Relaxed structures: In0.0625Ga0.9375As0.625Sb0.375/AlAs on GaAs(001)

Each layer is strained to the substrate's lattice, and an alloy is one quasirandom cell.

Bulk In0.0625Ga0.9375As0.625Sb0.375, strained in its (001) plane (10 As, 15 Ga, 1 In and 6 Sb atoms), relaxed in r2SCAN+rVV10:
32
Lattice="7.9917 0 0 0 7.9917 0 0 0 12.0483" pbc="T T T"
Ga 4.062 0 0.631
Ga 4.069 3.994 0.621
In 7.899 0.114 0.736
Ga 7.894 3.89 0.715
Sb 2.016 3.949 2.208
As 5.95 3.953 2.19
Sb 2.106 0.034 2.309
As 5.856 0.027 2.286
Ga 5.967 5.968 3.612
Ga 5.887 2.01 3.727
Ga 1.992 5.96 3.796
Ga 2.126 2.023 3.921
Sb 7.96 2.002 5.33
Sb 4.029 5.976 5.33
Sb 7.934 5.992 5.326
As 4.054 2.012 5.35
Ga 4.015 0.093 6.846
Ga 4.018 3.9 6.855
Ga 7.983 0.003 6.964
Ga 7.981 3.996 6.969
As 2.041 0.033 8.329
As 5.959 0.034 8.33
As 2.053 3.968 8.312
As 5.949 3.969 8.32
Ga 2.125 5.986 9.71
Ga 5.887 5.99 9.675
Ga 2.031 2.014 9.803
Ga 5.976 2.012 9.769
As 7.972 2.086 11.148
As 4.03 1.995 11.247
Sb 7.979 5.921 11.171
As 4.034 5.997 11.241

A superlattice of the two layers (24 Al, 37 As, 22 Ga, 2 In and 11 Sb atoms), relaxed in r2SCAN:
96
Lattice="7.9917 0 0 0 7.9917 0 0 0 35.1197" pbc="T T T"
Ga 4.065 0 0.712
In 7.899 0.027 0.734
Ga 4.07 3.997 0.711
Ga 7.893 3.962 0.733
Sb 1.998 3.965 2.25
As 5.969 3.973 2.234
Sb 2.086 0.023 2.343
As 5.879 0.021 2.321
Ga 5.91 2.014 3.743
Ga 5.965 5.974 3.652
Ga 1.991 5.962 3.841
Ga 2.107 2.023 3.935
As 4.054 2.013 5.342
Sb 7.96 2.003 5.357
Sb 4.029 5.979 5.358
Sb 7.931 5.996 5.354
Ga 4.013 0.103 6.85
Ga 4.017 3.893 6.86
Ga 7.979 0.005 6.979
Ga 7.976 3.998 6.982
As 2.04 0.035 8.325
As 5.954 0.036 8.331
As 2.05 3.968 8.308
As 5.945 3.967 8.322
Ga 2.122 5.987 9.695
Ga 5.888 5.991 9.668
Ga 2.025 2.014 9.788
Ga 5.971 2.011 9.763
As 7.97 2.082 11.128
As 4.021 1.995 11.22
Sb 7.98 5.924 11.159
As 4.028 5.997 11.214
Ga 4.053 0 12.638
Ga 4.057 3.994 12.628
Ga 7.891 3.884 12.735
In 7.904 0.119 12.769
Sb 2.016 3.94 14.217
As 5.936 3.949 14.184
Sb 2.116 0.034 14.328
As 5.842 0.029 14.284
Ga 5.953 5.963 15.587
Ga 5.873 2.011 15.717
Ga 1.995 5.951 15.795
Ga 2.154 2.023 15.935
Sb 7.954 2 17.282
Sb 4.037 5.963 17.32
Sb 7.916 5.989 17.282
As 4.074 2.019 17.386
Al 4.024 0.077 18.85
Al 7.965 0.003 18.927
Al 4.028 3.913 18.898
Al 7.963 3.991 18.935
As 2.019 0.012 20.274
As 5.973 0.012 20.331
As 2.01 3.981 20.29
As 5.984 3.981 20.354
Al 1.997 1.993 21.716
Al 2.018 5.996 21.689
Al 5.979 5.998 21.728
Al 5.995 1.992 21.756
As 0.01 1.996 23.137
As 3.987 1.997 23.141
As 0.012 5.996 23.101
As 3.988 5.995 23.136
Al 3.993 0 24.545
Al 0.006 4.004 24.529
Al 3.994 3.997 24.545
Al 0.006 7.984 24.529
As 1.995 3.999 25.947
As 6 3.999 25.945
As 1.994 7.99 25.943
As 6.001 7.99 25.94
Al 1.994 1.995 27.348
Al 1.994 5.998 27.349
Al 6.001 1.995 27.354
Al 6 5.998 27.355
As 3.992 6.007 28.747
As 0.007 1.996 28.767
As 3.992 1.988 28.752
As 0.007 5.997 28.767
Al 3.987 4.002 30.133
Al 0.012 0 30.182
Al 0.011 3.997 30.173
Al 3.986 7.989 30.178
As 5.974 4.001 31.53
As 2.021 4.001 31.576
As 2 7.988 31.618
As 5.994 7.986 31.57
Al 5.973 2.015 32.939
Al 2.021 2.017 33.005
Al 2.01 5.975 33.024
Al 5.99 5.976 32.96
As 7.961 2.091 34.313
As 4.031 1.999 34.412
As 7.964 5.899 34.37
As 4.033 5.994 34.416
